Relaxed surfaces of Y4ZnSe3 (I4/mmm)

Miller indices refer to the conventional cell with roughly a = 5.8 Å, c = 11.6 Å. A slab's termination, or an adsorbate's site, needn't be the most stable one. Unless it was free, the lattice is the bulk crystal's, which may come from another functional.

A (001) slab (6 Se, 8 Y and 2 Zn atoms), relaxed in RPBE with the first 8 atoms held:
16
Lattice="5.8584 0 0 0 5.8584 0 0 0 24.0851" pbc="T T F"
Se 2.929 2.929 6.258
Zn 0 0 6.359
Y 2.929 0 6.532
Y 0 2.929 6.532
Y 0 0 9.31
Se 2.929 0 9.324
Se 0 2.929 9.324
Y 2.929 2.929 9.337
Se 0 0 12.17
Zn 2.929 2.929 12.204
Y 2.929 0 12.275
Y 0 2.929 12.275
Y 0 0 14.93
Y 2.929 2.929 14.968
Se 2.929 0 15.42
Se 0 2.929 15.42

A (001) slab with N added as an adsorbate (1 N, 6 Se, 8 Y and 2 Zn atoms), relaxed in RPBE with the first 8 atoms held:
17
Lattice="5.8584 0 0 0 5.8584 0 0 0 24.0851" pbc="T T F"
Se 2.929 0 6.151
Se 0 2.929 6.151
Y 0 0 6.597
Y 2.929 2.929 6.583
Se 0 0 9.337
Y 2.929 0 9.337
Y 0 2.929 9.337
Zn 2.929 2.929 9.337
Y 0.084 0.085 12.205
Y 2.915 2.915 12.245
Se 5.843 3.01 12.284
Se 3.009 5.843 12.285
Zn 0.177 0.177 15.201
Se 2.74 2.739 15.152
Y 5.715 3.142 15.196
Y 3.141 5.714 15.197
N 4.861 4.861 16.146

A (001) slab (9 Se, 12 Y and 3 Zn atoms), relaxed in r2SCAN with the first 8 atoms held:
24
Lattice="5.7926 0 0 0 5.7926 0 0 0 29.7986" pbc="T T F"
Y 2.896 2.896 13.436
Y 0 0 13.502
Se 2.896 0 13.469
Se 0 2.896 13.469
Zn 0 0 16.362
Y 2.896 0 16.362
Y 0 2.896 16.362
Se 2.896 2.896 16.362
Se 2.896 0 7.45
Se 0 2.896 7.45
Y 0 0 7.907
Y 2.896 2.896 7.868
Y 2.896 0 10.538
Y 0 2.896 10.538
Zn 2.896 2.896 10.587
Se 0 0 10.655
Se 2.896 0 19.215
Se 0 2.896 19.215
Y 0 0 19.273
Y 2.896 2.896 19.313
Y 2.896 0 22.02
Y 0 2.896 22.02
Zn 2.896 2.896 22.143
Se 0 0 22.281
